Relaxed structures: I4/mmm Ba4As2O(110) on P21/c Ba2Bi2O5(10-1)

2 cells of Ba4As2O(110) on 2 of Ba2Bi2O5(10-1), with [1-10] along [010]; the film is strained by +3.8% and +0.0% in the plane and −1.4% along its normal. The learned potential PET-MAD placed the film on the substrate, for up to three pairs of terminations. DFT then relaxed up to 6 Å on each side of the interface, with the rest of the substrate held and the rest of the film rigid, and the same atoms of each slab alone.

The interface (28 As, 88 Ba, 32 Bi and 94 O atoms), relaxed in r2SCAN+rVV10:
242
Lattice="7.5427 0 0 0 17.2406 0 0 0 60.48" pbc="T T F"
Ba 0.66 6.762 7.815
Ba 0.66 15.382 7.815
O 1.459 0.677 7.931
O 1.459 9.297 7.931
Bi 2.479 2.457 8.044
Bi 2.479 11.078 8.044
O 2.978 6.426 8.332
O 2.978 15.046 8.332
O 0.318 3.999 8.434
O 0.318 12.619 8.434
O 4.264 1.748 8.907
O 4.264 10.368 8.907
Bi 4.588 5.367 8.968
Bi 4.588 13.987 8.968
O 5.864 7.023 9.149
O 5.864 15.643 9.149
Ba 6.76 1.452 9.166
Ba 6.76 10.073 9.166
Ba 3.182 8.35 10.13
Ba 3.182 16.971 10.13
O 1.994 2.577 10.177
O 1.994 11.197 10.177
Bi 0.833 4.322 10.477
Bi 0.833 12.942 10.477
O 0.628 8.157 10.638
O 0.628 16.777 10.638
O 3.927 5.553 10.967
O 3.927 14.173 10.967
O 6.839 3.179 11.279
O 6.839 11.8 11.279
Bi 6.623 7.065 11.453
Bi 6.623 15.686 11.453
O 5.502 0.195 11.733
Ba 4.309 2.9 11.707
O 5.502 8.816 11.733
Ba 4.309 11.521 11.707
Ba 0.582 1.342 12.813
O 1.77 4.078 12.772
Ba 0.582 9.962 12.813
O 1.77 12.698 12.772
Bi 2.849 5.858 13.044
Bi 2.849 14.479 13.044
O 3.107 1.109 13.196
O 3.107 9.729 13.196
O 0 7.272 13.531
O 0 15.893 13.531
O 4.436 4.816 13.866
O 4.436 13.436 13.866
Bi 4.694 0.066 14.018
Bi 4.694 8.686 14.018
Ba 6.961 4.582 14.249
Ba 6.961 13.203 14.249
O 5.773 1.847 14.29
O 5.773 10.467 14.29
O 2.001 5.739 15.312
O 2.001 14.36 15.312
Ba 3.19 3.003 15.353
Ba 3.19 11.624 15.353
Bi 0.923 7.52 15.584
Bi 0.923 16.14 15.584
O 0.665 2.77 15.736
O 0.665 11.391 15.736
O 3.771 0.313 16.071
O 3.771 8.934 16.071
O 6.878 6.477 16.406
O 6.878 15.097 16.406
Bi 6.62 1.727 16.558
Bi 6.62 10.348 16.558
O 5.541 3.508 16.83
Ba 4.353 6.244 16.789
O 5.541 12.128 16.83
Ba 4.353 14.864 16.789
Ba 0.582 4.665 17.892
O 1.77 7.401 17.852
Ba 0.582 13.285 17.892
O 1.77 16.021 17.852
Bi 2.849 0.561 18.124
Bi 2.849 9.181 18.124
O 3.107 4.432 18.276
O 3.107 13.052 18.276
O 0 1.975 18.611
O 0 10.595 18.611
O 4.436 8.138 18.946
O 4.436 16.759 18.946
Bi 4.694 3.389 19.097
Bi 4.694 12.009 19.097
Ba 6.961 7.905 19.329
Ba 6.961 16.525 19.329
O 5.773 5.169 19.369
O 5.773 13.79 19.369
O 2.001 0.442 20.392
Ba 3.19 6.326 20.432
O 2.001 9.062 20.392
Ba 3.19 14.947 20.432
Bi 0.923 2.222 20.664
Bi 0.923 10.842 20.664
O 0.665 6.093 20.816
O 0.665 14.713 20.816
O 3.771 3.636 21.151
O 3.771 12.256 21.151
O 6.878 1.179 21.485
O 6.878 9.8 21.485
Bi 6.62 5.05 21.637
Bi 6.62 13.67 21.637
Ba 4.397 0.818 21.949
O 5.574 6.835 21.867
Ba 4.347 9.506 21.928
O 5.549 15.403 21.898
Ba 0.639 8.03 22.905
O 1.726 10.768 22.917
Ba 0.581 16.566 22.932
O 1.749 2.108 22.971
Bi 2.877 3.866 23.11
Bi 2.933 12.427 23.313
O 3.127 7.683 23.489
O 0.213 5.348 23.608
O 0.174 13.912 23.738
O 3.088 16.447 23.66
O 4.474 2.822 23.842
O 4.369 11.183 24.118
Bi 4.712 6.545 24.21
Ba 6.954 11.241 24.347
O 5.908 8.301 24.445
O 5.911 17.193 24.353
Ba 6.866 2.51 24.496
Bi 4.697 15.529 24.623
Ba 3.158 1.272 25.503
Bi 0.928 5.599 25.55
O 2.073 3.868 25.663
O 1.98 12.451 25.695
Ba 3.141 9.303 25.762
O 0.59 9.41 25.782
Bi 0.799 14.197 25.775
O 6.801 4.645 26.223
O 4.232 6.951 26.256
O 6.682 13.14 26.427
Bi 6.545 8.233 26.521
O 4.03 16.196 26.567
O 5.543 1.929 26.719
O 0.945 0.864 26.957
O 5.538 9.939 27.145
Bi 6.418 0.095 27.258
Ba 4.411 4.509 27.342
Ba 4.397 12.432 27.344
Ba 0.43 11.345 27.886
Ba 0.362 3.143 28.025
Ba 2.713 16.856 28.665
O 2.408 3.873 29.341
O 5.957 12.046 29.54
As 2.022 13.939 29.575
As 2.271 9.431 29.744
Ba 5.402 8.796 29.812
As 6.021 0.67 29.897
Ba 6.396 14.605 29.944
As 6.14 5.594 29.991
Ba 1.831 6.246 30.108
Ba 4.137 3.211 31.127
Ba 3.959 11.952 31.257
Ba 0.435 2.89 31.503
Ba 0.226 11.482 31.456
O 6.022 2.966 33.106
Ba 1.975 14.875 33.14
As 5.812 9.445 33.242
O 2.167 11.71 33.169
As 6.064 14.116 33.214
Ba 5.696 0.206 33.314
As 2.308 0.846 33.343
As 2.147 5.505 33.311
Ba 6.084 6.174 33.263
Ba 2.4 8.834 33.334
Ba 0.308 3.201 34.986
Ba 4.08 3.201 34.986
Ba 0.308 11.821 34.986
Ba 4.08 11.821 34.986
Ba 2.196 0.158 36.776
As 5.971 0.858 36.776
O 2.195 3.201 36.776
As 5.96 5.545 36.777
Ba 2.193 6.244 36.777
Ba 5.967 8.778 36.776
As 2.2 9.478 36.776
O 5.966 11.822 36.776
As 2.189 14.165 36.777
Ba 5.964 14.864 36.777
Ba 0.308 3.201 38.566
Ba 4.08 3.201 38.567
Ba 0.308 11.821 38.567
Ba 4.08 11.821 38.566
Ba 5.967 0.158 40.357
As 2.2 0.858 40.357
O 5.966 3.201 40.357
As 2.189 5.545 40.358
Ba 5.964 6.244 40.358
Ba 2.196 8.778 40.357
As 5.971 9.478 40.357
O 2.195 11.822 40.357
As 5.96 14.165 40.358
Ba 2.193 14.864 40.358
Ba 0.308 3.201 42.148
Ba 4.08 3.201 42.147
Ba 0.308 11.821 42.147
Ba 4.08 11.821 42.148
Ba 2.196 0.158 43.938
As 5.971 0.858 43.938
O 2.195 3.201 43.938
As 5.96 5.545 43.939
Ba 2.193 6.244 43.939
Ba 5.967 8.778 43.938
As 2.2 9.478 43.938
O 5.966 11.822 43.938
As 2.189 14.165 43.939
Ba 5.964 14.864 43.939
Ba 0.308 3.201 45.728
Ba 4.08 3.201 45.729
Ba 0.308 11.821 45.729
Ba 4.08 11.821 45.728
Ba 5.847 0.253 47.433
As 2.31 0.835 47.444
Ba 2.076 8.873 47.433
As 6.081 9.456 47.444
As 2.34 5.542 47.502
Ba 5.85 6.196 47.467
As 6.111 14.163 47.502
Ba 2.079 14.817 47.467
O 5.931 3.077 47.556
O 2.159 11.697 47.556
Ba 0.517 3.181 49.077
Ba 4.288 11.801 49.077
Ba 4.29 3.181 49.691
Ba 0.519 11.802 49.691
Ba 2.211 0.218 50.819
As 6.182 0.761 50.817
As 6.315 5.542 50.837
Ba 2.162 6.263 50.786
Ba 5.982 8.838 50.819
As 2.411 9.382 50.817
As 2.543 14.162 50.837
Ba 5.934 14.884 50.786
O 1.906 2.838 51.193
O 5.677 11.459 51.193
Ba 7.506 3.069 52.618
Ba 3.735 11.69 52.618

The strained slab of I4/mmm Ba4As2O(110) alone (28 As, 56 Ba and 14 O atoms), relaxed in r2SCAN+rVV10:
98
Lattice="7.5427 0 0 0 17.2406 0 0 0 38.4" pbc="T T F"
Ba 7.396 2.986 6.943
Ba 0.693 11.605 6.942
O 1.813 2.76 8.342
O 6.277 11.381 8.342
Ba 2.41 0.208 8.72
As 5.939 0.771 8.742
As 6.265 5.538 8.669
Ba 5.677 8.829 8.719
As 2.154 9.392 8.744
As 1.824 14.157 8.666
Ba 1.893 6.255 8.816
Ba 6.197 14.875 8.814
Ba 4.163 3.304 9.904
Ba 3.927 11.929 9.905
Ba 0.403 2.992 10.452
Ba 0.145 11.609 10.451
O 5.854 3.195 11.991
O 2.233 11.828 11.991
Ba 5.702 0.234 12.146
As 2.304 0.813 12.119
As 2.162 5.527 12.062
Ba 6.034 6.14 12.072
Ba 2.391 8.851 12.147
As 5.784 9.433 12.12
As 5.926 14.145 12.061
Ba 2.053 14.757 12.072
Ba 0.27 3.21 13.832
Ba 4.042 3.21 13.831
Ba 0.27 11.83 13.831
Ba 4.042 11.83 13.832
Ba 2.158 0.167 15.622
As 5.933 0.866 15.622
O 2.156 3.21 15.622
As 5.922 5.554 15.623
Ba 2.155 6.253 15.623
Ba 5.929 8.787 15.622
As 2.162 9.487 15.622
O 5.928 11.83 15.622
As 2.151 14.174 15.623
Ba 5.926 14.873 15.623
Ba 0.27 3.21 17.412
Ba 4.042 3.21 17.413
Ba 0.27 11.83 17.413
Ba 4.042 11.83 17.412
Ba 5.929 0.167 19.203
As 2.162 0.866 19.203
O 5.928 3.21 19.203
As 2.151 5.554 19.204
Ba 5.926 6.253 19.203
Ba 2.158 8.787 19.203
As 5.933 9.487 19.203
O 2.156 11.83 19.203
As 5.922 14.174 19.204
Ba 2.155 14.873 19.203
Ba 0.27 3.21 20.994
Ba 4.042 3.21 20.993
Ba 0.27 11.83 20.993
Ba 4.042 11.83 20.994
Ba 2.158 0.167 22.784
As 5.933 0.866 22.784
O 2.156 3.21 22.784
As 5.922 5.554 22.785
Ba 2.155 6.253 22.784
Ba 5.929 8.787 22.784
As 2.162 9.487 22.784
O 5.928 11.83 22.784
As 2.151 14.174 22.785
Ba 5.926 14.873 22.784
Ba 0.27 3.21 24.574
Ba 4.042 3.21 24.574
Ba 0.27 11.83 24.574
Ba 4.042 11.83 24.574
Ba 5.809 0.262 26.279
As 2.272 0.844 26.29
As 2.302 5.551 26.348
Ba 5.812 6.205 26.313
Ba 2.038 8.882 26.279
As 6.043 9.465 26.29
As 6.073 14.172 26.348
Ba 2.041 14.825 26.313
O 5.893 3.086 26.401
O 2.121 11.706 26.401
Ba 0.479 3.19 27.922
Ba 4.25 11.81 27.922
Ba 4.252 3.19 28.537
Ba 0.481 11.81 28.537
Ba 2.124 6.272 29.632
Ba 5.896 14.893 29.632
Ba 2.172 0.227 29.664
As 6.144 0.77 29.663
As 6.277 5.551 29.683
Ba 5.944 8.847 29.664
As 2.373 9.391 29.663
As 2.505 14.171 29.683
O 1.868 2.847 30.039
O 5.639 11.467 30.039
Ba 7.468 3.078 31.464
Ba 3.697 11.698 31.464
